Relaxed point defects in Co6Al19 (C2/m)

Each is one defect in a periodic cell, named by the atoms that it adds and removes. Nearby atoms may have rearranged, and its site needn't be the most stable one. Unless it was free, the lattice is the bulk crystal's, which may come from another functional.

One interstitial Br atom (Al76BrCo24), relaxed in r2SCAN with the lattice free:
101
Lattice="-7.5337 4.0675 -0.0309 3.8443 -8.1347 -11.6515 -7.5355 -12.2056 -0.0282" pbc="T T T"
Al -3.743 -10.143 -11.658
Al -3.734 -6.058 -11.664
Al -3.775 -18.257 -11.607
Al -3.744 -14.192 -11.604
Co -5.172 -12.167 -11.461
Co -2.299 -8.105 -11.501
Co 2.326 -8.103 -11.465
Co -2.299 -16.226 -11.392
Al 0.007 -8.055 -11.415
Al -7.513 -12.196 -11.319
Al -6.152 -17.915 -10.391
Al -6.148 -14.53 -10.366
Al -6.12 -9.86 -10.379
Al -1.387 -5.778 -10.353
Al -8.94 -14.452 -10.336
Al -1.401 -13.982 -10.281
Al -1.387 -10.364 -10.317
Al 1.427 -10.405 -10.346
Al -4.014 -8.092 -9.708
Al -4 -16.234 -9.622
Al -3.427 -12.153 -9.61
Al -3.453 -4.042 -9.625
Al 1.537 -8.089 -9.184
Al -5.954 -12.157 -9.147
Al -1.508 -8.096 -8.961
Al -8.998 -12.152 -8.843
Al -7.454 -8.056 -8.522
Co -7.488 -14.005 -8.431
Co -7.497 -10.285 -8.362
Co 0.048 -6.301 -8.42
Al -7.386 -16.257 -8.294
Co 0.054 -9.892 -8.329
Al -5.112 -1.859 -7.851
Al -9.868 -14.443 -7.794
Al -5.138 -14.32 -7.778
Al -5.149 -9.906 -7.784
Al -5.103 -6.272 -7.811
Al -2.365 -10.374 -7.724
Al -9.897 -9.853 -7.723
Al -2.354 -5.872 -7.741
Co -3.54 -8.118 -7.379
Co -11.214 -12.156 -7.237
Co -4.02 -12.15 -7.195
Co -3.963 -4.014 -7.202
Al -6.703 -12.083 -6.793
Al -6.459 -4.086 -6.764
Al -1.539 -8.215 -6.16
Al -7.692 -14.444 -6.093
Al -7.573 -9.574 -6.097
Al -7.515 -6.526 -6.088
Al -0.106 -5.863 -6.074
Al -9.277 -12.077 -5.942
Al 1.87 -4.041 -5.78
Al -3.817 -9.681 -5.552
Al -2.161 -4.136 -5.574
Al -3.691 -1.854 -5.589
Al -11.303 -10.287 -5.516
Al -3.789 -6.622 -5.544
Al -9.891 -8.006 -5.358
Al -4.98 -12.049 -4.942
Al -4.757 -4.158 -4.867
Co -7.359 -4.052 -4.478
Co -7.45 -12.159 -4.434
Co -0.108 -4.067 -4.378
Co -7.755 -8.047 -4.266
Al -6.187 -14.31 -3.873
Al -8.999 -10.24 -3.899
Al -6.225 -9.852 -3.867
Al -1.466 -6.371 -3.885
Al -8.966 -5.796 -3.929
Al -6.182 -6.296 -3.837
Al -6.232 -1.949 -3.841
Al -1.423 -1.887 -3.834
Co -11.387 -9.329 -3.262
Co -11.391 -6.411 -3.274
Co -3.833 -5.97 -3.26
Co -3.865 -2.353 -3.241
Br -3.821 -0.011 -3.23
Al -3.885 -8.202 -3.136
Al -2.324 -4.119 -2.713
Al -9.607 -7.994 -2.641
Al -5.648 -12.081 -2.51
Al -5.326 -4.107 -2.454
Al -8.103 -12.161 -2.04
Al -7.87 -4.039 -2.013
Al -7.284 0.05 -2.026
Al -7.207 -8.098 -1.916
Al -9.965 -10.297 -1.35
Al -9.942 -5.777 -1.295
Al -9.941 -2.277 -1.319
Al -2.396 -1.876 -1.286
Al -5.228 -1.781 -1.267
Al -5.221 1.855 -1.335
Al -5.223 -9.858 -1.227
Al -5.177 -6.371 -1.222
Al -11.374 -8.106 -0.568
Co -13.748 -8.069 -0.19
Co -9.009 -8.063 -0.183
Co -6.157 -4.046 -0.152
Al -3.814 -4.036 -0.219
Co -9.009 0.016 -0.217
